Relaxed surfaces of Ga3F11N2O2 (C2/m)

Miller indices refer to the conventional cell with roughly a = 24.4 Å, b = 3.7 Å, c = 5.2 Å, beta = 104.2°. A slab's termination, or an adsorbate's site, needn't be the most stable one. Unless it was free, the lattice is the bulk crystal's, which may come from another functional.

A (100) slab (11 F, 3 Ga, 2 N and 2 O atoms), relaxed in r2SCAN+rVV10 with the first 6 atoms held:
18
Lattice="3.771 0 0 0 5.2763 0 0 0 24.1514" pbc="T T F"
F 0 4.97 10.497
F 0 2.324 11.088
Ga 0 0.718 12.076
F 1.886 0.718 12.076
F 0 4.388 13.064
F 0 1.742 13.654
O 1.886 0.742 6.981
N 1.886 0.565 8.048
F 0 4.413 7.964
F 0 1.81 8.446
Ga 0 3.348 9.496
F 1.886 3.347 9.518
F 1.886 3.365 14.634
Ga 0 3.364 14.655
F 0 4.902 15.705
N 1.886 0.871 16.104
F 0 2.299 16.187
O 1.886 0.694 17.17
